Relaxed surfaces of V3Mn3C4 (C2/m)

Miller indices refer to the conventional cell with roughly a = 5.0 Å, b = 8.7 Å, c = 9.1 Å, beta = 100.5°. A slab's termination, or an adsorbate's site, needn't be the most stable one. Unless it was free, the lattice is the bulk crystal's, which may come from another functional.

A (001) slab (32 C, 24 Mn and 24 V atoms), relaxed in r2SCAN:
80
Lattice="5.0395 0 0 0 8.8452 0 0 0 30.7818" pbc="T T F"
Mn 0.705 1.468 7.281
Mn 3.224 2.955 7.281
Mn 3.224 5.89 7.281
Mn 0.705 7.377 7.281
Mn 3.216 0 7.391
Mn 0.697 4.423 7.391
C 1.507 0 8.413
C 4.012 1.468 8.396
C 1.493 2.954 8.396
C 4.026 4.423 8.413
C 1.493 5.891 8.396
C 4.012 7.377 8.396
V 4.977 0 9.588
V 2.246 1.603 9.586
V 4.766 2.82 9.586
V 2.458 4.423 9.588
V 4.766 6.025 9.586
V 2.246 7.242 9.586
C 0.643 1.473 10.806
C 3.162 2.95 10.806
C 3.162 5.895 10.806
C 0.643 7.373 10.806
V 1.344 0 12.036
V 4.082 1.611 12.023
V 1.562 2.811 12.023
V 3.864 4.423 12.036
V 1.562 6.034 12.023
V 4.082 7.234 12.023
C 4.824 0 13.185
C 2.32 1.464 13.2
C 4.84 2.959 13.2
C 2.304 4.423 13.185
C 4.84 5.887 13.2
C 2.32 7.381 13.2
Mn 3.157 0 14.226
Mn 0.637 4.423 14.226
Mn 0.63 1.472 14.328
Mn 3.149 2.951 14.328
Mn 3.149 5.894 14.328
Mn 0.63 7.374 14.328
Mn 3.834 1.472 16.454
Mn 1.315 2.951 16.454
Mn 1.315 5.894 16.454
Mn 3.834 7.374 16.454
Mn 1.307 0 16.556
Mn 3.827 4.423 16.556
C 4.68 0 17.597
C 2.144 1.464 17.581
C 4.664 2.959 17.581
C 2.16 4.423 17.597
C 4.664 5.887 17.581
C 2.144 7.381 17.581
V 3.12 0 18.746
V 0.6 4.423 18.746
V 0.382 1.611 18.759
V 2.902 2.811 18.759
V 2.902 6.034 18.759
V 0.382 7.234 18.759
C 3.822 1.473 19.975
C 1.302 2.95 19.975
C 1.302 5.895 19.975
C 3.822 7.373 19.975
V 4.526 0 21.194
V 2.218 1.603 21.196
V 4.738 2.82 21.196
V 2.006 4.423 21.194
V 4.738 6.025 21.196
V 2.218 7.242 21.196
C 2.957 0 22.369
C 0.452 1.468 22.386
C 2.971 2.954 22.386
C 0.438 4.423 22.369
C 2.971 5.891 22.386
C 0.452 7.377 22.386
Mn 1.248 0 23.391
Mn 3.767 4.423 23.391
Mn 3.759 1.468 23.501
Mn 1.24 2.955 23.501
Mn 1.24 5.89 23.501
Mn 3.759 7.377 23.501
